Relaxed structures: Hf2Ti2Al3

A uniaxial stress strained Hf2Ti2Al3 along [1-100]. Positive strain is tensile. Indices refer to the conventional cell of the ordered crystal (P6/mmm). The atoms and the rest of the lattice relaxed, so that the only stress is the imposed one.

Hf2Ti2Al3 (P6/mmm), relaxed in r2SCAN (VASP):
{"group": "P6/mmm", "cell": {"a": 5.243, "c": 5.155}, "sites": [["Al", "3g", 0, 0.5, 0.5], ["Hf", "2c", "1/3", "2/3", 0], ["Ti", "2e", 0, 0, 0.2335]]}

Hf2Ti2Al3 (P6/mmm), relaxed in PBEsol (VASP):
{"group": "P6/mmm", "cell": {"a": 5.223, "c": 5.107}, "sites": [["Al", "3g", 0, 0.5, 0.5], ["Hf", "2c", "1/3", "2/3", 0], ["Ti", "2e", 0, 0, 0.2324]]}

Hf2Ti2Al3 (P6/mmm), relaxed in SCAN+rVV10 (VASP):
{"group": "P6/mmm", "cell": {"a": 5.214, "c": 5.14}, "sites": [["Al", "3g", 0, 0.5, 0.5], ["Hf", "2c", "1/3", "2/3", 0], ["Ti", "2e", 0, 0, 0.2322]]}

Hf2Ti2Al3 (P6/mmm), -1.5% uniaxial strain along [1-100], relaxed in r2SCAN (VASP):
{"group": "Cmmm", "cell": {"a": 5.254, "b": 8.945, "c": 5.174}, "sites": [["Al", "2c", 0, 0.5, 0.5], ["Al", "4f", 0.25, 0.25, 0.5], ["Hf", "4i", 0, 0.3324, 0], ["Ti", "4k", 0, 0, 0.2336]]}

Hf2Ti2Al3 (P6/mmm), -1.5% uniaxial strain along [1-100], relaxed in PBEsol (VASP):
{"group": "Cmmm", "cell": {"a": 5.235, "b": 8.91, "c": 5.126}, "sites": [["Al", "2c", 0, 0.5, 0.5], ["Al", "4f", 0.25, 0.25, 0.5], ["Hf", "4i", 0, 0.3323, 0], ["Ti", "4k", 0, 0, 0.2325]]}

Hf2Ti2Al3 (P6/mmm), -1.5% uniaxial strain along [1-100], relaxed in SCAN+rVV10 (VASP):
{"group": "Cmmm", "cell": {"a": 5.224, "b": 8.895, "c": 5.161}, "sites": [["Al", "2c", 0, 0.5, 0.5], ["Al", "4f", 0.25, 0.25, 0.5], ["Hf", "4i", 0, 0.3325, 0], ["Ti", "4k", 0, 0, 0.2322]]}

Hf2Ti2Al3 (P6/mmm), +1.5% uniaxial strain along [1-100], relaxed in r2SCAN (VASP):
{"group": "Cmmm", "cell": {"a": 5.232, "b": 9.217, "c": 5.137}, "sites": [["Al", "2c", 0, 0.5, 0.5], ["Al", "4f", 0.25, 0.25, 0.5], ["Hf", "4i", 0, 0.3344, 0], ["Ti", "4k", 0, 0, 0.2334]]}

Hf2Ti2Al3 (P6/mmm), +1.5% uniaxial strain along [1-100], relaxed in PBEsol (VASP):
{"group": "Cmmm", "cell": {"a": 5.211, "b": 9.182, "c": 5.089}, "sites": [["Al", "2c", 0, 0.5, 0.5], ["Al", "4f", 0.25, 0.25, 0.5], ["Hf", "4i", 0, 0.3344, 0], ["Ti", "4k", 0, 0, 0.2323]]}

Hf2Ti2Al3 (P6/mmm), +1.5% uniaxial strain along [1-100], relaxed in SCAN+rVV10 (VASP):
{"group": "Cmmm", "cell": {"a": 5.204, "b": 9.166, "c": 5.12}, "sites": [["Al", "2c", 0, 0.5, 0.5], ["Al", "4f", 0.25, 0.25, 0.5], ["Hf", "4i", 0, 0.3345, 0], ["Ti", "4k", 0, 0, 0.2323]]}

Hf2Ti2Al3 (P6/mmm), +3% uniaxial strain along [1-100], relaxed in r2SCAN (VASP):
{"group": "Cmmm", "cell": {"a": 5.221, "b": 9.353, "c": 5.121}, "sites": [["Al", "2c", 0, 0.5, 0.5], ["Al", "4f", 0.25, 0.25, 0.5], ["Hf", "4i", 0, 0.3355, 0], ["Ti", "4k", 0, 0, 0.2333]]}

Hf2Ti2Al3 (P6/mmm), +3% uniaxial strain along [1-100], relaxed in PBEsol (VASP):
{"group": "Cmmm", "cell": {"a": 5.199, "b": 9.317, "c": 5.072}, "sites": [["Al", "2c", 0, 0.5, 0.5], ["Al", "4f", 0.25, 0.25, 0.5], ["Hf", "4i", 0, 0.3356, 0], ["Ti", "4k", 0, 0, 0.2323]]}

Hf2Ti2Al3 (P6/mmm), +3% uniaxial strain along [1-100], relaxed in SCAN+rVV10 (VASP):
{"group": "Cmmm", "cell": {"a": 5.196, "b": 9.302, "c": 5.101}, "sites": [["Al", "2c", 0, 0.5, 0.5], ["Al", "4f", 0.25, 0.25, 0.5], ["Hf", "4i", 0, 0.3355, 0], ["Ti", "4k", 0, 0, 0.2323]]}

Hf2Ti2Al3 (P6/mmm), +3% uniaxial strain along [1-100], other dimensions held, relaxed in r2SCAN (VASP):
{"group": "Cmmm", "cell": {"a": 5.243, "b": 9.353, "c": 5.155}, "sites": [["Al", "2c", 0, 0.5, 0.5], ["Al", "4f", 0.25, 0.25, 0.5], ["Hf", "4i", 0, 0.3352, 0], ["Ti", "4k", 0, 0, 0.2333]]}

Hf2Ti2Al3 (P6/mmm), +3% uniaxial strain along [1-100], other dimensions held, relaxed in PBEsol (VASP):
{"group": "Cmmm", "cell": {"a": 5.223, "b": 9.317, "c": 5.107}, "sites": [["Al", "2c", 0, 0.5, 0.5], ["Al", "4f", 0.25, 0.25, 0.5], ["Hf", "4i", 0, 0.3353, 0], ["Ti", "4k", 0, 0, 0.2323]]}

Hf2Ti2Al3 (P6/mmm), +3% uniaxial strain along [1-100], other dimensions held, relaxed in SCAN+rVV10 (VASP):
{"group": "Cmmm", "cell": {"a": 5.214, "b": 9.302, "c": 5.14}, "sites": [["Al", "2c", 0, 0.5, 0.5], ["Al", "4f", 0.25, 0.25, 0.5], ["Hf", "4i", 0, 0.3353, 0], ["Ti", "4k", 0, 0, 0.2324]]}
